Relaxed point defects in Ba3SnO4 (Pmn21)

Each is one defect in a periodic cell, named by the atoms that it adds and removes. Nearby atoms may have rearranged, and its site needn't be the most stable one. Unless it was free, the lattice is the bulk crystal's, which may come from another functional.

Sn in place of one O atom (Ba24O31Sn9, charge +4), loosely relaxed in r2SCAN:
64
Lattice="0 0 -11.1465 10.4525 0 -5.5732 0 -11.1224 -5.5732" pbc="T T T"
Ba 7.907 -9.973 -19.45
Sn 9.913 -6.814 -19.396
O 10.267 -6.915 -17.429
O 7.596 -9.813 -16.768
Sn 5.436 -9.738 -16.821
O 7.578 -4.236 -16.65
Ba 10.344 -4.189 -16.672
Ba 7.701 -6.965 -16.52
O 1.925 -9.592 -16.068
O 5.399 -9.268 -14.845
O 5.166 -4.111 -14.675
Sn 0.992 -9.011 -14.379
Ba 7.691 -9.804 -14.008
Ba 5.121 -6.78 -13.986
Ba 2.546 -4.184 -13.887
Ba 7.84 -4.145 -13.927
O 7.647 -1.431 -13.86
O 2.466 -7.676 -13.833
O 7.602 -6.912 -13.849
Ba 5.17 -1.506 -13.694
Ba 3.568 -10.115 -13.321
Ba 10.247 -9.871 -11.792
O 5.164 -6.196 -11.359
Ba 7.826 -6.944 -11.282
Ba 10.412 -4.248 -11.274
Ba 2.569 -6.938 -11.165
Sn 5.441 -4.195 -11.129
O 7.639 -4.247 -11.074
Ba 2.512 -1.429 -11.094
Ba 7.984 -1.416 -11.122
O 5.179 -0.643 -11.097
O 7.785 -9.842 -10.998
Ba 0.007 -9.656 -11.012
Sn 5.653 -9.683 -10.979
O 2.358 -4.101 -11.047
O 2.517 -9.673 -10.939
O 5.317 -4.31 -9.073
O 5.419 -9.974 -8.989
O 0.083 -10.587 -8.641
O 10.393 -4.931 -8.593
Ba 5.226 -1.714 -8.595
Ba 2.776 -9.769 -8.458
O 0.054 -4.86 -8.495
Ba 5.278 -6.938 -8.424
O 7.642 -1.346 -8.384
O 2.471 -6.987 -8.296
Sn 0.231 -6.914 -8.333
O 7.893 -6.887 -8.315
Ba 2.694 -4.266 -8.33
Ba 7.888 -4.03 -8.327
Sn 0.411 -1.115 -8.325
O 2.459 -1.453 -8.237
O 10.381 -1.532 -6.407
O 0.111 -1.167 -6.35
O 0.035 -6.985 -6.294
O 5.234 -0.446 -6.11
O 5.196 -6.155 -5.872
Ba 2.661 -6.977 -5.552
Sn 5.38 -4.141 -5.575
Ba 7.735 -1.448 -5.599
Ba 2.743 -1.544 -5.47
O 2.408 -4.23 -5.406
Sn 0.196 -1.51 -2.868
O 2.4 -1.443 -2.696

Sn in place of one O atom (Ba24O31Sn9, charge -2), loosely relaxed in r2SCAN:
64
Lattice="0 0 -11.1465 10.4525 0 -5.5732 0 -11.1224 -5.5732" pbc="T T T"
Ba 7.8 -9.69 -19.423
Sn 3.004 -9.498 -16.845
O 5.157 -6.088 -16.666
Ba 10.318 -4.293 -16.696
O 7.612 -4.207 -16.654
Sn 5.713 -9.809 -16.57
Ba 7.871 -7.015 -16.619
O 8.071 -9.778 -16.464
O 5.169 -3.647 -14.823
O 10.362 -10.961 -14.745
O 5.674 -9.807 -14.469
Ba 5.126 -7.159 -14.196
O 10.315 -4.951 -14.109
O 0.108 -10.558 -14.024
O 7.595 -6.944 -13.918
Ba 2.739 -4.172 -13.857
Ba 7.667 -4.135 -13.917
O 7.673 -1.361 -13.854
Ba 8.18 -9.748 -13.839
Sn 0.274 -7.034 -13.805
O 2.398 -6.878 -13.732
Ba 3.021 -9.932 -13.63
Ba 5.168 -1.15 -13.59
O 10.254 -6.885 -11.799
O 0.018 -6.847 -11.771
O 5.204 -5.928 -11.836
Ba 0.059 -9.713 -11.509
O 2.532 -9.463 -11.186
Ba 7.601 -6.898 -11.19
O 2.323 -4.206 -11.159
Ba 10.315 -4.161 -11.242
Sn 5.409 -4.001 -11.22
Sn 5.454 -9.633 -11.122
Ba 2.824 -6.842 -11.076
O 7.592 -4.135 -11.104
Ba 2.452 -1.589 -11.15
O 5.732 -0.759 -11.062
O 7.629 -9.751 -11.017
Ba 8.222 -1.316 -10.987
Ba 10.306 -9.642 -10.816
O 5.204 -4.222 -9.209
O 5.201 -9.825 -9.102
Ba 2.27 -9.967 -8.728
Ba 5.357 -1.418 -8.517
Ba 7.761 -4.413 -8.36
Ba 2.697 -4.159 -8.378
Sn 0.34 -1.457 -8.393
Sn 0.162 -6.966 -8.268
O 7.418 -7.019 -8.271
O 2.295 -6.722 -8.32
Sn 10.42 -1.651 -8.277
O 2.536 -1.396 -8.309
O 7.861 -1.541 -8.201
Ba 4.907 -7.389 -7.869
O 0.221 -1.555 -6.376
O 10.346 -1.092 -6.295
O 5.199 -0.472 -6.008
O 2.388 -3.965 -5.676
Sn 5.435 -4.076 -5.647
Ba 2.752 -1.503 -5.474
Ba 7.753 -1.364 -5.483
Ba 2.308 -6.512 -5.375
O 0.021 -5.083 -3.146
O 2.358 -1.526 -2.714

Sn in place of one O atom (Ba24O31Sn9, charge +3, atomic moments summing to 0.5 μB), loosely relaxed in r2SCAN:
64
Lattice="0 0 -11.1465 10.4525 0 -5.5732 0 -11.1224 -5.5732" pbc="T T T"
Ba 7.961 -9.967 -19.454
Sn 9.902 -6.731 -19.449
O 10.272 -6.908 -17.475
O 5.218 -6.159 -16.993
O 7.604 -9.815 -16.775
Sn 5.446 -9.736 -16.81
Ba 10.343 -4.187 -16.693
O 7.573 -4.232 -16.645
Ba 7.747 -6.977 -16.543
O 1.951 -9.537 -15.999
O 5.431 -9.279 -14.832
O 5.19 -4.087 -14.686
Sn 1.028 -8.932 -14.29
Ba 7.74 -9.797 -13.991
Ba 5.147 -6.77 -14.004
O 2.545 -7.542 -13.867
O 7.643 -6.915 -13.857
Ba 2.556 -4.2 -13.882
Ba 7.881 -4.128 -13.927
O 7.636 -1.42 -13.84
Ba 5.162 -1.49 -13.698
Ba 3.562 -10.115 -13.336
Ba 10.276 -9.89 -11.713
O 5.156 -6.198 -11.382
Ba 7.814 -6.952 -11.286
Ba 10.406 -4.255 -11.299
Ba 2.563 -6.941 -11.197
Sn 5.434 -4.206 -11.141
O 7.64 -4.245 -11.073
O 2.369 -4.096 -11.059
Ba 2.47 -1.408 -11.06
Ba 7.981 -1.415 -11.121
O 5.154 -0.636 -11.096
O 7.781 -9.838 -11.005
Ba 0.01 -9.714 -11.04
Sn 5.643 -9.683 -10.971
O 2.525 -9.671 -10.933
O 5.278 -4.309 -9.087
O 5.438 -9.971 -8.977
O 0.105 -10.574 -8.606
O 0.026 -5.01 -8.55
Ba 5.207 -1.714 -8.584
Ba 2.775 -9.779 -8.459
O 10.358 -4.809 -8.526
Sn 0.221 -7.024 -8.351
Ba 5.266 -6.927 -8.427
Ba 2.615 -4.27 -8.361
O 7.626 -1.329 -8.371
O 2.483 -7.023 -8.308
O 7.868 -6.841 -8.291
Ba 7.851 -4.002 -8.319
Sn 0.323 -1.321 -8.348
O 2.487 -1.447 -8.243
O 10.371 -1.542 -6.411
O 0.024 -7.038 -6.314
O 0.091 -1.19 -6.325
O 5.227 -0.451 -6.091
Ba 2.651 -6.973 -5.554
Sn 5.378 -4.136 -5.587
Ba 7.745 -1.438 -5.589
Ba 2.71 -1.547 -5.504
O 2.382 -4.235 -5.401
Sn 0.21 -1.499 -2.869
O 2.407 -1.45 -2.685

Sn in place of one O atom (Ba24O31Sn9, charge +1, atomic moments summing to 0.6 μB), loosely relaxed in r2SCAN:
64
Lattice="0 0 -11.1465 10.4525 0 -5.5732 0 -11.1224 -5.5732" pbc="T T T"
Ba 7.513 -9.727 -19.539
Sn 5.359 -9.747 -16.858
O 7.49 -9.739 -16.814
O 5.272 -6.183 -16.819
Ba 10.443 -4.189 -16.752
Ba 10.408 -9.653 -16.737
Ba 7.888 -6.928 -16.687
O 7.664 -4.2 -16.613
O 1.751 -9.774 -15.975
O 5.222 -9.167 -14.937
Sn 0.124 -9.883 -14.632
O 5.307 -4.017 -14.636
O 10.397 -10.682 -14.416
Ba 7.586 -9.733 -14.098
Ba 5.285 -6.698 -13.94
Ba 2.663 -4.158 -13.851
Ba 7.986 -4.117 -13.891
O 7.766 -6.964 -13.805
Sn 0.336 -6.937 -13.816
O 2.507 -6.89 -13.758
O 7.595 -1.352 -13.789
Ba 5.166 -1.544 -13.668
Ba 3.123 -9.869 -13.622
Ba 10.207 -9.658 -12.065
O 0.089 -6.91 -11.789
O 7.574 -9.726 -11.304
Sn 5.447 -9.615 -11.3
O 5.34 -6.18 -11.239
O 2.434 -9.688 -11.054
Ba 2.744 -6.909 -11.082
Sn 5.544 -4.164 -11.092
Ba 8.005 -1.365 -11.074
Ba 7.97 -6.975 -11.038
O 7.734 -4.182 -11.026
O 2.45 -4.076 -11.011
Ba 2.446 -1.316 -11.017
O 5.165 -0.644 -11.017
O 5.166 -9.445 -9.294
O 5.341 -4.173 -9.05
Ba 2.705 -9.746 -8.572
O 0.062 -4.98 -8.627
Sn 0.232 -6.97 -8.378
Ba 5.239 -1.624 -8.42
Ba 5.206 -6.79 -8.34
Ba 2.647 -4.241 -8.312
Ba 7.984 -4.161 -8.285
O 7.694 -1.371 -8.309
O 2.445 -6.981 -8.243
O 7.671 -6.953 -8.214
Sn 0.38 -1.489 -8.22
O 2.549 -1.473 -8.177
O 10.414 -1.42 -6.403
O 0.091 -6.925 -6.321
O 0.113 -1.445 -6.201
O 5.198 -0.514 -5.917
Ba 0.041 -4.26 -5.572
Sn 5.454 -4.143 -5.54
Ba 2.743 -1.48 -5.475
Ba 7.878 -1.297 -5.506
Ba 2.64 -7.074 -5.425
O 2.494 -4.259 -5.402
O 0.104 -4.901 -2.86
Sn 0.189 -1.539 -2.862
O 2.418 -1.307 -2.666

Sn in place of one O atom (Ba24O31Sn9, charge -1, atomic moments summing to 0.6 μB), loosely relaxed in r2SCAN:
64
Lattice="0 0 -11.1465 10.4525 0 -5.5732 0 -11.1224 -5.5732" pbc="T T T"
Ba 7.815 -9.655 -19.449
O 10.437 -6.824 -17.362
Sn 3.123 -9.453 -16.885
O 5.178 -6.095 -16.689
Ba 10.317 -4.3 -16.667
O 7.622 -4.2 -16.65
Ba 7.852 -6.977 -16.604
Sn 5.739 -9.909 -16.455
O 7.899 -9.766 -16.528
O 10.267 -10.99 -14.805
O 5.178 -3.708 -14.804
O 5.662 -9.869 -14.388
Ba 5.095 -7.138 -14.183
O 0.149 -10.532 -14.059
O 10.283 -4.965 -14.115
O 7.576 -6.999 -13.898
Ba 7.637 -4.18 -13.898
Ba 2.692 -4.107 -13.876
Ba 8.164 -9.711 -13.802
Sn 0.269 -7.032 -13.819
O 7.772 -1.397 -13.815
O 2.385 -6.879 -13.736
Ba 2.988 -9.945 -13.612
Ba 5.215 -1.146 -13.596
O 10.29 -6.916 -11.818
O 5.215 -5.957 -11.812
Ba -0.001 -9.72 -11.511
Ba 10.31 -4.157 -11.31
O 2.451 -9.492 -11.172
Ba 7.618 -6.883 -11.2
O 2.326 -4.185 -11.152
Sn 5.388 -4.022 -11.202
Ba 2.4 -1.559 -11.218
Sn 5.476 -9.643 -11.107
Ba 2.804 -6.852 -11.092
O 7.597 -4.125 -11.089
Ba 8.201 -1.363 -11.095
O 7.677 -9.723 -11.002
O 5.713 -0.825 -10.999
Ba 10.366 -9.568 -10.853
O 5.218 -4.299 -9.188
O 5.251 -9.784 -9.082
Ba 2.213 -10.039 -8.731
Ba 7.772 -4.478 -8.364
Ba 2.703 -4.134 -8.399
Ba 5.381 -1.474 -8.445
Sn 0.37 -1.434 -8.416
O 2.589 -1.387 -8.357
Sn 0.183 -6.972 -8.287
O 2.287 -6.696 -8.342
O 7.418 -7.052 -8.2
Sn 10.123 -1.626 -8.229
O 7.961 -1.543 -8.174
Ba 4.884 -7.33 -7.926
O 0.238 -1.531 -6.403
O 10.298 -0.897 -6.317
O 5.255 -0.498 -5.936
O 2.383 -3.957 -5.694
Sn 5.438 -4.075 -5.639
Ba 2.751 -1.497 -5.476
Ba 2.313 -6.464 -5.355
Ba 7.782 -1.353 -5.389
O 0.014 -5.104 -3.237
O 2.634 -1.491 -2.744

Sn in place of one Ba atom (Ba23O32Sn9, charge +2), loosely relaxed in r2SCAN:
64
Lattice="0 0 -11.1465 10.4525 0 -5.5732 0 -11.1224 -5.5732" pbc="T T T"
Ba 7.887 -9.675 -19.583
Ba 10.387 -4.204 -17.002
O 5.26 -6.207 -16.828
O 7.773 -9.758 -16.676
O 2.028 -9.744 -16.659
Ba 7.942 -6.932 -16.674
O 7.68 -4.134 -16.656
Sn 5.58 -9.735 -16.591
O 5.343 -4.108 -14.652
O 0.067 -10.627 -14.451
O 5.349 -9.676 -14.528
Ba 2.685 -9.708 -14.064
Sn 0.23 -7.029 -13.948
O 2.445 -6.949 -13.871
Ba 5.282 -6.944 -13.943
O 7.76 -6.903 -13.87
Ba 2.751 -4.239 -13.906
Ba 8.043 -4.23 -13.931
O 7.689 -1.219 -13.865
Ba 8.073 -9.748 -13.807
Ba 5.24 -1.481 -13.815
O 0.062 -7.113 -11.906
Ba 0.061 -9.758 -11.293
O 3.163 -9.527 -11.349
O 6.908 -9.453 -11.333
O 5.263 -6.316 -11.266
Sn 5.464 -4.25 -11.162
O 2.398 -4.099 -11.157
Ba 8.03 -7.009 -11.12
Ba 2.597 -6.799 -11.084
O 7.637 -4.229 -11.059
Ba 2.741 -1.517 -11.069
Ba 7.927 -1.374 -11.092
O 5.317 -0.643 -11.133
Ba 10.365 -4.054 -10.966
Sn 5.064 -9.94 -10.863
O 0.029 -5.168 -9.094
O 5.181 -4.133 -9.129
O 0.141 -10.692 -8.98
O 5.096 -9.679 -8.9
Ba 2.507 -4.245 -8.39
Sn 0.234 -1.503 -8.362
Sn 0.143 -7.034 -8.328
O 2.417 -6.976 -8.287
O 7.663 -6.952 -8.251
Ba 5.181 -6.921 -8.339
Ba 7.783 -4.222 -8.332
Ba 5.218 -1.426 -8.345
O 2.405 -1.347 -8.278
O 7.685 -1.362 -8.206
Ba 2.489 -9.727 -8.124
O 0.045 -6.375 -6.405
O 0.059 -1.245 -6.339
Ba 2.533 -6.839 -5.552
Sn 5.464 -4.17 -5.55
O 5.169 -0.774 -5.572
O 2.403 -4.124 -5.48
Ba 2.63 -1.555 -5.519
Ba 7.857 -1.385 -5.519
Sn 0.04 -10.056 -5.366
O 0.027 -5.005 -2.954
Sn 0.271 -1.431 -2.661
O 2.443 -1.377 -2.653
O 0.119 -0.945 -0.603
